Relaxed point defects in Ca2Sb (I4/mmm)

Each is one defect in a periodic cell, named by the atoms that it adds and removes. Nearby atoms may have rearranged, and its site needn't be the most stable one. Unless it was free, the lattice is the bulk crystal's, which may come from another functional.

One Ca vacancy (Ca31Sb16, charge -2), relaxed in r2SCAN+rVV10:
47
Lattice="-9.4808 0 0 0 -9.4808 0 -4.7404 -4.7404 16.6448" pbc="T T T"
Ca -7.331 -4.959 0.003
Ca -2.154 -4.952 -0.001
Ca 0 -2.37 -0.002
Sb -7.125 -2.388 2.248
Sb -2.35 -2.376 2.249
Sb -2.43 -7.116 2.349
Sb -7.036 -7.125 2.352
Ca -4.733 -9.487 2.871
Ca -9.479 -9.406 2.875
Ca -9.479 -4.829 2.874
Ca -4.741 -4.746 2.872
Ca -7.073 -7.113 5.425
Ca -2.407 -7.114 5.425
Ca -7.114 -2.369 5.376
Ca -2.365 -2.373 5.377
Sb -9.483 -9.477 6.058
Sb -4.74 -9.492 6.071
Sb -9.48 -4.745 6.058
Sb -4.744 -4.727 6.071
Ca -7.111 -9.481 8.321
Ca -2.37 -9.482 8.32
Ca -9.48 -7.111 8.324
Ca -4.743 -7.111 8.338
Ca -7.11 -4.74 8.321
Ca -2.37 -4.74 8.32
Ca -9.479 -2.369 8.303
Ca -4.741 -2.371 8.317
Sb -9.483 -9.471 10.569
Sb -4.738 -9.485 10.582
Sb -9.478 -4.755 10.568
Sb -4.742 -4.737 10.583
Ca -7.148 -11.851 11.212
Ca -11.815 -11.85 11.213
Ca -11.857 -7.108 11.267
Ca -7.108 -7.112 11.267
Ca -4.744 -9.559 13.764
Ca -9.489 -9.48 13.768
Ca -9.482 -4.743 13.767
Ca -4.741 -4.654 13.767
Sb -11.791 -11.851 14.292
Sb -7.186 -11.844 14.288
Sb -11.873 -7.113 14.393
Sb -7.096 -7.098 14.395
Ca -12.065 -14.016 16.642
Ca -6.893 -14.01 16.64
Ca -9.48 -11.852 16.643
Ca -9.482 -7.112 16.643

Ca in place of one Sb atom (Ca33Sb15, charge +1, atomic moments summing to 0.5 μB), loosely relaxed in r2SCAN+rVV10:
48
Lattice="-9.4808 0 0 0 -9.4808 0 -4.7404 -4.7404 16.6448" pbc="T T T"
Ca -2.318 -4.712 0.022
Ca -4.682 -2.349 0.01
Sb -7.029 -7.056 2.182
Sb -7.041 -2.357 2.232
Sb -2.305 -7.095 2.264
Sb -2.272 -2.3 2.298
Ca -9.266 -9.381 2.601
Ca -4.779 -4.762 2.814
Ca -4.687 -9.452 2.905
Ca -9.437 -4.706 2.9
Ca -7.162 -7.162 5.31
Ca -2.747 -2.74 5.329
Ca -2.543 -6.873 5.384
Ca -7.025 -2.414 5.374
Ca -10.033 -9.778 5.773
Sb -4.586 -9.51 6.06
Sb -4.909 -4.823 6.078
Sb -9.557 -4.618 6.056
Ca -7.159 -9.507 8.321
Ca -9.561 -7.105 8.342
Ca -7.183 -4.741 8.348
Ca -4.807 -11.851 8.382
Ca -4.778 -7.135 8.356
Ca -2.414 -4.766 8.399
Ca -2.469 -9.454 8.53
Ca -9.507 -2.415 8.472
Sb -9.512 -9.471 10.618
Sb -4.824 -9.482 10.612
Sb -9.513 -4.765 10.607
Sb -4.788 -4.744 10.584
Ca -11.893 -11.878 11.321
Ca -7.117 -11.85 11.284
Ca -11.87 -7.08 11.292
Ca -7.147 -7.123 11.283
Ca -4.723 -9.458 13.739
Ca -9.429 -4.733 13.738
Ca -4.729 -4.734 13.742
Ca -9.443 -9.464 13.753
Sb -11.809 -11.836 14.389
Sb -7.069 -11.831 14.394
Sb -11.805 -7.094 14.391
Sb -7.068 -7.092 14.405
Ca -7.075 -14.194 16.629
Ca -14.174 -11.8 16.589
Ca -9.42 -11.828 16.619
Ca -11.803 -9.453 16.61
Ca -14.166 -7.101 16.616
Ca -11.761 -4.72 16.571

Ca in place of one Sb atom (Ca33Sb15, charge +2, atomic moments summing to 0.2 μB), loosely relaxed in r2SCAN+rVV10:
48
Lattice="-9.4808 0 0 0 -9.4808 0 -4.7404 -4.7404 16.6448" pbc="T T T"
Ca -2.326 -4.715 0.017
Ca -4.69 -2.35 0.012
Sb -7.059 -7.089 2.232
Sb -7.059 -2.349 2.24
Sb -2.31 -7.097 2.266
Sb -2.283 -2.308 2.296
Ca -9.33 -9.414 2.554
Ca -4.78 -4.768 2.8
Ca -4.676 -9.455 2.891
Ca -9.444 -4.697 2.89
Ca -2.741 -2.736 5.323
Ca -7.096 -7.078 5.373
Ca -2.553 -6.866 5.361
Ca -6.984 -2.465 5.359
Ca -10.035 -9.788 5.828
Sb -4.579 -9.505 6.052
Sb -4.878 -4.811 6.087
Sb -9.548 -4.605 6.053
Ca -7.096 -9.484 8.333
Ca -4.774 -7.126 8.347
Ca -7.167 -4.744 8.344
Ca -4.789 -11.852 8.372
Ca -9.527 -7.054 8.358
Ca -2.408 -4.757 8.383
Ca -2.511 -9.463 8.546
Ca -9.507 -2.459 8.489
Sb -9.505 -9.474 10.54
Sb -4.823 -9.478 10.617
Sb -9.513 -4.764 10.612
Sb -4.778 -4.737 10.569
Ca -11.899 -11.883 11.325
Ca -7.11 -11.854 11.289
Ca -11.88 -7.071 11.303
Ca -7.135 -7.111 11.283
Ca -9.454 -9.465 13.732
Ca -4.734 -4.73 13.738
Ca -4.727 -9.46 13.75
Ca -9.44 -4.734 13.75
Sb -11.813 -11.832 14.392
Sb -7.08 -11.83 14.391
Sb -11.806 -7.106 14.393
Sb -7.082 -7.097 14.397
Ca -7.09 -14.198 16.616
Ca -14.184 -11.799 16.591
Ca -9.432 -11.834 16.627
Ca -11.816 -9.46 16.62
Ca -14.175 -7.112 16.603
Ca -11.768 -4.724 16.575

Sb in place of one Ca atom (Ca31Sb17, charge -1, atomic moments summing to 0.5 μB), relaxed in r2SCAN+rVV10:
48
Lattice="-9.4808 0 0 0 -9.4808 0 -4.7404 -4.7404 16.6448" pbc="T T T"
Ca -4.74 -2.372 0.113
Ca -9.483 -2.368 0.156
Ca -4.741 -7.107 0.254
Sb -7.153 -2.373 2.266
Sb -2.328 -2.369 2.268
Sb -7.106 -7.107 2.391
Sb -2.371 -7.116 2.394
Ca -4.741 -9.511 2.898
Ca -4.737 -4.711 2.897
Ca -9.477 -9.405 2.97
Ca -9.484 -4.819 2.969
Ca -7.137 -2.374 5.409
Ca -2.339 -2.369 5.409
Ca -7.077 -7.111 5.467
Ca -2.403 -7.114 5.47
Sb -9.479 -9.491 6.11
Sb -4.74 -9.498 6.08
Sb -9.48 -4.726 6.109
Sb -4.739 -4.722 6.079
Ca -11.839 -9.494 8.345
Ca -7.117 -9.494 8.344
Ca -9.48 -7.111 8.315
Ca -4.74 -7.11 8.314
Ca -11.842 -4.728 8.342
Ca -7.12 -4.727 8.344
Ca -4.738 -2.371 8.31
Ca -9.48 -11.851 8.413
Sb -4.736 -9.467 10.533
Sb -4.742 -4.76 10.535
Sb -9.476 -9.45 10.608
Sb -9.485 -4.773 10.606
Ca -11.787 -7.11 11.206
Ca -7.174 -7.106 11.205
Ca -11.918 -11.855 11.348
Ca -7.038 -11.845 11.349
Ca -4.731 -9.152 13.556
Ca -4.747 -5.059 13.559
Ca -9.478 -9.299 13.804
Ca -9.49 -4.918 13.803
Sb -7.787 -11.868 14.335
Sb -11.184 -11.831 14.339
Sb -11.905 -7.104 14.451
Sb -7.058 -7.11 14.452
Sb -4.745 -11.847 14.879
Ca -12.123 -13.887 16.577
Ca -6.854 -13.9 16.587
Ca -12.115 -9.799 16.59
Ca -6.838 -9.813 16.574

Sb in place of one Ca atom (Ca31Sb17, charge -3), relaxed in r2SCAN+rVV10:
48
Lattice="-9.4808 0 0 0 -9.4808 0 -4.7404 -4.7404 16.6448" pbc="T T T"
Ca -7.529 -9.061 -0.001
Ca -6.82 -4.773 -0.001
Ca -2.664 -4.761 0.009
Ca -9.472 -2.549 0.001
Ca -4.757 -2.091 0
Sb -7.107 -2.377 2.279
Sb -2.37 -2.336 2.264
Sb -6.911 -7.172 2.452
Sb -2.553 -7.164 2.454
Ca -9.488 -9.466 2.908
Ca -4.731 -9.513 2.94
Ca -9.458 -4.96 2.902
Ca -4.742 -4.775 2.947
Ca -7.122 -2.423 5.382
Ca -2.361 -2.433 5.379
Ca -7.066 -7.174 5.454
Ca -2.407 -7.159 5.452
Sb -4.742 -9.566 6.122
Sb -9.481 -9.543 6.069
Sb -9.486 -4.793 6.073
Sb -4.736 -4.776 6.11
Ca -11.848 -9.541 8.317
Ca -7.108 -9.539 8.324
Ca -9.48 -7.167 8.303
Ca -11.848 -4.8 8.319
Ca -7.108 -4.8 8.316
Ca -9.481 -2.431 8.293
Ca -4.738 -2.426 8.339
Ca -4.739 -7.171 8.351
Sb -9.477 -9.514 10.532
Sb -9.484 -4.829 10.521
Sb -4.735 -9.544 10.566
Sb -4.745 -4.804 10.572
Ca -11.808 -11.907 11.194
Ca -7.148 -11.907 11.195
Ca -11.86 -7.171 11.262
Ca -7.1 -7.161 11.266
Ca -4.729 -9.694 13.738
Ca -9.476 -9.51 13.696
Ca -9.471 -4.767 13.703
Ca -4.74 -4.714 13.735
Sb -11.649 -11.904 14.192
Sb -7.293 -11.891 14.189
Sb -11.856 -7.101 14.368
Sb -7.115 -7.08 14.383
Ca -6.732 -13.859 16.639
Ca -9.477 -12.051 16.643
Sb -4.739 -10.509 16.643

Sb in place of one Ca atom (Ca31Sb17, charge -2, atomic moments summing to 0.3 μB), relaxed in r2SCAN+rVV10:
48
Lattice="-9.4808 0 0 0 -9.4808 0 -4.7404 -4.7404 16.6448" pbc="T T T"
Ca -4.74 -2.37 0.116
Ca -9.482 -2.367 0.152
Ca -4.741 -7.107 0.255
Sb -7.153 -2.381 2.254
Sb -2.326 -2.367 2.257
Sb -7.107 -7.111 2.38
Sb -2.369 -7.116 2.379
Ca -4.742 -9.507 2.92
Ca -4.737 -4.717 2.921
Ca -9.477 -9.403 2.975
Ca -9.485 -4.827 2.98
Ca -7.133 -2.377 5.422
Ca -2.346 -2.373 5.424
Ca -7.076 -7.11 5.469
Ca -2.404 -7.114 5.469
Sb -9.479 -9.49 6.101
Sb -4.741 -9.496 6.073
Sb -9.482 -4.73 6.1
Sb -4.74 -4.724 6.072
Ca -11.84 -9.502 8.348
Ca -7.117 -9.502 8.347
Ca -9.48 -7.111 8.322
Ca -4.74 -7.111 8.317
Ca -11.843 -4.72 8.344
Ca -7.12 -4.719 8.345
Ca -4.74 -2.371 8.313
Ca -9.479 -11.851 8.414
Sb -4.733 -9.466 10.541
Sb -4.747 -4.758 10.542
Sb -9.473 -9.452 10.613
Sb -9.484 -4.772 10.61
Ca -11.786 -7.109 11.191
Ca -7.175 -7.107 11.193
Ca -11.908 -11.852 11.33
Ca -7.048 -11.845 11.333
Ca -4.732 -9.154 13.553
Ca -4.746 -5.055 13.558
Ca -9.476 -9.301 13.777
Ca -9.488 -4.913 13.776
Sb -7.786 -11.863 14.344
Sb -11.185 -11.832 14.345
Sb -11.904 -7.105 14.464
Sb -7.058 -7.105 14.465
Sb -4.746 -11.846 14.889
Ca -12.129 -13.886 16.579
Ca -6.847 -13.896 16.591
Ca -12.119 -9.801 16.592
Ca -6.831 -9.813 16.574

One interstitial Ca atom (Ca65Sb32, charge +2), relaxed in r2SCAN+rVV10:
97
Lattice="-9.4808 -9.4808 0 9.4808 -9.4808 0 0 0 16.6448" pbc="T T T"
Ca 4.716 -11.868 0.001
Ca -2.371 -9.463 0
Ca 7.11 -9.496 0
Ca -4.765 -7.092 -0.001
Ca 0.023 -7.092 0.001
Ca 0.024 -2.386 -0.001
Ca -2.371 -4.739 0.091
Sb 2.29 -16.632 2.24
Sb -7.041 -11.807 2.238
Sb 2.29 -11.809 2.24
Sb 2.44 -7.152 2.238
Sb -2.376 -11.839 2.259
Sb 7.102 -11.8 2.32
Sb -2.382 -7.16 2.32
Sb 7.104 -7.12 2.259
Ca 4.193 -14.221 2.83
Ca 0.546 -4.738 2.826
Ca 0.023 -18.924 2.907
Ca -4.686 -14.22 2.905
Ca -0.059 -14.221 2.907
Ca -4.772 -9.516 2.907
Ca 0.024 -9.516 2.907
Ca 4.709 -9.444 2.908
Ca -2.366 -4.74 4.153
Ca 2.337 -16.62 5.417
Ca -2.367 -16.536 5.417
Ca -2.368 -11.906 5.416
Ca -7.07 -11.821 5.416
Ca 2.338 -11.821 5.417
Ca 2.41 -7.139 5.416
Ca 7.113 -11.314 5.497
Ca -2.369 -7.646 5.497
Sb 4.704 -14.221 6.004
Sb 0.053 -4.74 6
Sb 0.045 -18.889 6.084
Sb 0.018 -14.221 6.062
Sb -4.776 -9.554 6.085
Sb 0.045 -9.552 6.084
Sb 4.705 -9.407 6.086
Sb 4.735 -4.74 6.061
Ca -2.369 -4.74 8.234
Ca 0.018 -16.563 8.342
Ca -2.371 -14.22 8.335
Ca 2.387 -14.221 8.322
Ca -4.759 -11.879 8.342
Ca 0.018 -11.878 8.342
Ca 4.758 -11.827 8.325
Ca -4.723 -7.134 8.327
Ca -0.017 -7.134 8.323
Ca 4.722 -7.081 8.342
Ca 2.353 -4.74 8.321
Ca -0.017 -2.346 8.324
Ca -2.372 -9.559 8.427
Ca -7.111 -9.481 8.358
Ca 2.37 -9.48 8.358
Ca 7.109 -9.401 8.427
Sb 0.008 -14.221 10.586
Sb -4.75 -9.483 10.596
Sb -0.002 -9.482 10.595
Sb 4.731 -9.477 10.596
Sb 9.479 -9.478 10.595
Sb -4.719 -4.74 10.553
Sb -0.032 -4.74 10.551
Sb 4.718 -4.74 10.585
Ca 2.374 -16.585 11.242
Ca 2.375 -11.855 11.242
Ca -2.373 -7.092 11.243
Ca 2.358 -7.105 11.241
Ca -2.374 -2.387 11.243
Ca 2.357 -2.375 11.241
Ca -2.374 -16.563 11.254
Ca -2.374 -11.878 11.254
Ca -4.708 -14.221 13.714
Ca -0.025 -14.22 13.714
Ca -4.732 -9.47 13.727
Ca -0.001 -9.471 13.727
Ca 4.749 -9.49 13.727
Ca -4.72 -4.739 13.725
Ca -0.016 -4.74 13.724
Ca -0.002 -0.008 13.726
Sb -7.103 -11.846 14.372
Sb -2.364 -11.834 14.383
Sb 2.372 -11.847 14.373
Sb -7.109 -7.113 14.373
Sb -2.365 -7.082 14.416
Sb 2.378 -7.114 14.373
Sb 7.117 -7.125 14.383
Sb -2.365 -2.397 14.416
Ca 2.291 -14.22 16.54
Ca 2.45 -4.74 16.538
Ca -0.029 -16.609 16.625
Ca -2.37 -14.22 16.633
Ca -4.713 -11.831 16.624
Ca -0.028 -11.831 16.625
Ca -7.111 -9.479 16.61
Ca 2.37 -9.48 16.61
Ca 4.769 -7.129 16.624

One Sb vacancy (Ca64Sb31, charge +1), relaxed in r2SCAN+rVV10:
95
Lattice="-9.4808 -9.4808 0 9.4808 -9.4808 0 0 0 16.6448" pbc="T T T"
Ca 0.001 -16.599 0.003
Ca -7.116 -9.48 0.004
Ca 7.118 -9.481 0.004
Ca 0.001 -2.362 0.004
Sb 2.358 -16.598 2.274
Sb -2.379 -11.854 2.259
Sb 2.367 -11.854 2.26
Sb 7.112 -11.843 2.273
Sb -2.379 -7.108 2.26
Sb 2.367 -7.108 2.26
Sb 7.112 -7.118 2.272
Sb 2.358 -2.363 2.273
Ca -0.004 -14.217 2.908
Ca 4.737 -14.221 2.899
Ca -4.739 -9.481 2.909
Ca -0.004 -9.481 2.906
Ca 4.733 -9.48 2.909
Ca -0.004 -4.743 2.908
Ca 4.737 -4.74 2.9
Ca 9.478 -9.48 2.97
Ca -2.461 -16.498 5.389
Ca -7.009 -11.948 5.388
Ca -2.357 -11.844 5.398
Ca 2.368 -11.843 5.399
Ca -2.357 -7.119 5.399
Ca 2.368 -7.12 5.399
Ca -7.008 -7.014 5.389
Ca -2.461 -2.464 5.391
Sb 0.008 -14.25 6.052
Sb -4.734 -14.222 6.066
Sb -4.762 -9.482 6.057
Sb 0.007 -9.482 6.062
Sb 4.775 -9.481 6.059
Sb -4.734 -4.741 6.066
Sb 0.008 -4.713 6.053
Ca 0.002 -16.57 8.321
Ca -2.368 -14.216 8.331
Ca 2.37 -14.216 8.331
Ca -4.733 -11.85 8.332
Ca 0.001 -11.852 8.324
Ca 4.736 -11.85 8.332
Ca -7.09 -9.481 8.317
Ca -2.368 -9.481 8.318
Ca 2.369 -9.482 8.319
Ca 7.09 -9.483 8.318
Ca -4.733 -7.112 8.332
Ca 0 -7.112 8.325
Ca 4.735 -7.114 8.332
Ca -2.369 -4.746 8.331
Ca 2.369 -4.748 8.331
Ca 0 -2.393 8.322
Sb 0 -0.001 10.519
Sb -0.005 -14.231 10.577
Sb 4.734 -14.221 10.574
Sb -4.753 -9.481 10.576
Sb -0.006 -9.482 10.578
Sb 4.742 -9.481 10.575
Sb -0.006 -4.732 10.577
Sb 4.734 -4.741 10.573
Ca 2.372 -16.588 11.243
Ca 7.102 -11.855 11.242
Ca -2.368 -11.846 11.243
Ca 2.361 -11.845 11.243
Ca -2.367 -7.117 11.243
Ca 2.361 -7.118 11.243
Ca 7.102 -7.107 11.242
Ca 2.373 -2.375 11.243
Ca -4.737 -14.22 13.729
Ca 0.005 -14.218 13.732
Ca -9.475 -9.481 13.716
Ca -4.731 -9.481 13.732
Ca 0.006 -9.481 13.733
Ca 4.741 -9.481 13.732
Ca -4.736 -4.742 13.731
Ca 0.004 -4.744 13.733
Sb -2.359 -16.595 14.382
Sb -2.365 -11.852 14.38
Sb 2.379 -11.854 14.381
Sb -7.108 -11.845 14.383
Sb -7.108 -7.116 14.383
Sb -2.363 -7.11 14.382
Sb 2.379 -7.108 14.381
Sb -2.359 -2.366 14.382
Ca -2.364 -14.22 16.639
Ca 2.365 -14.221 16.641
Ca -4.739 -11.844 16.64
Ca 0.001 -11.847 16.641
Ca 4.741 -11.845 16.64
Ca -2.366 -9.481 16.642
Ca 2.368 -9.481 16.642
Ca -4.739 -7.116 16.641
Ca 0.001 -7.114 16.642
Ca 4.74 -7.116 16.639
Ca -2.364 -4.741 16.64
Ca 2.364 -4.741 16.641

Ca in place of one Sb atom (Ca65Sb31, charge +3), relaxed in r2SCAN+rVV10:
96
Lattice="-9.4808 -9.4808 0 9.4808 -9.4808 0 0 0 16.6448" pbc="T T T"
Ca -2.368 -14.213 0.032
Ca 2.372 -14.213 0.035
Ca -4.727 -11.853 0.032
Ca 0.002 -11.852 0.044
Ca 4.731 -11.854 0.032
Ca -2.365 -9.483 0.043
Ca 2.37 -9.483 0.044
Ca -4.727 -7.114 0.033
Ca 0.002 -7.114 0.043
Ca 4.731 -7.113 0.032
Ca -2.369 -4.755 0.031
Ca 2.372 -4.754 0.033
Sb -2.379 -11.858 2.296
Sb 2.372 -11.858 2.297
Sb 7.122 -11.837 2.278
Sb -7.135 -7.135 2.281
Sb -2.379 -7.107 2.296
Sb 2.372 -7.107 2.297
Sb 7.124 -7.134 2.28
Sb 2.347 -2.353 2.278
Ca -0.004 -0.01 2.533
Ca -0.002 -14.245 2.927
Ca -4.759 -9.484 2.928
Ca -0.002 -9.483 2.924
Ca 4.758 -9.484 2.93
Ca -4.741 -4.742 2.886
Ca -0.002 -4.723 2.924
Ca 4.735 -4.739 2.888
Ca -6.912 -12.045 5.385
Ca -2.347 -11.835 5.421
Ca 2.355 -11.833 5.422
Ca -2.346 -7.13 5.421
Ca 2.354 -7.131 5.423
Ca -6.893 -6.91 5.384
Ca 6.899 -6.908 5.386
Ca -2.563 -2.566 5.388
Ca -0.003 -18.928 5.903
Sb 0.007 -14.294 6.089
Sb -4.739 -14.216 6.108
Sb -4.794 -9.482 6.092
Sb 0.006 -9.483 6.082
Sb 4.807 -9.481 6.097
Sb -4.731 -4.74 6.106
Sb 0.007 -4.679 6.087
Ca 0 -11.849 8.346
Ca -2.362 -9.482 8.342
Ca 2.362 -9.483 8.342
Ca 0 -7.115 8.346
Ca -2.37 -14.201 8.365
Ca 2.37 -14.202 8.363
Ca -4.716 -11.85 8.364
Ca 4.718 -11.851 8.366
Ca -4.713 -7.112 8.365
Ca 4.714 -7.112 8.367
Ca -2.368 -4.761 8.365
Ca 2.367 -4.761 8.364
Ca -0.001 -16.497 8.486
Ca -7.015 -9.481 8.476
Ca 7.015 -9.48 8.478
Ca 0 -2.46 8.474
Sb -0.006 -14.202 10.632
Sb 4.736 -14.223 10.599
Sb -9.478 -9.481 10.56
Sb -4.724 -9.481 10.629
Sb -0.004 -9.482 10.599
Sb 4.711 -9.481 10.63
Sb -0.005 -4.758 10.63
Sb 4.737 -4.741 10.6
Ca -2.352 -11.831 11.287
Ca 2.348 -11.833 11.288
Ca -7.081 -7.081 11.329
Ca -2.351 -7.132 11.287
Ca 2.348 -7.129 11.288
Ca 7.077 -7.083 11.329
Ca -2.402 -2.401 11.326
Ca 2.398 -2.402 11.326
Ca -9.476 -9.483 13.732
Ca -4.736 -14.222 13.768
Ca 0.003 -14.19 13.774
Ca -4.701 -9.482 13.771
Ca 0.007 -9.483 13.762
Ca 4.708 -9.483 13.772
Ca 0.003 -4.777 13.772
Ca -4.737 -4.745 13.768
Sb -2.371 -16.586 14.416
Sb -7.096 -11.859 14.415
Sb -2.362 -11.851 14.418
Sb 2.376 -11.854 14.418
Sb -7.096 -7.107 14.417
Sb -2.362 -7.115 14.418
Sb 2.376 -7.112 14.418
Sb -2.372 -2.381 14.414
Ca 0.001 -16.557 16.61
Ca -7.071 -9.484 16.608
Ca 7.074 -9.484 16.606
Ca 0.001 -2.411 16.606
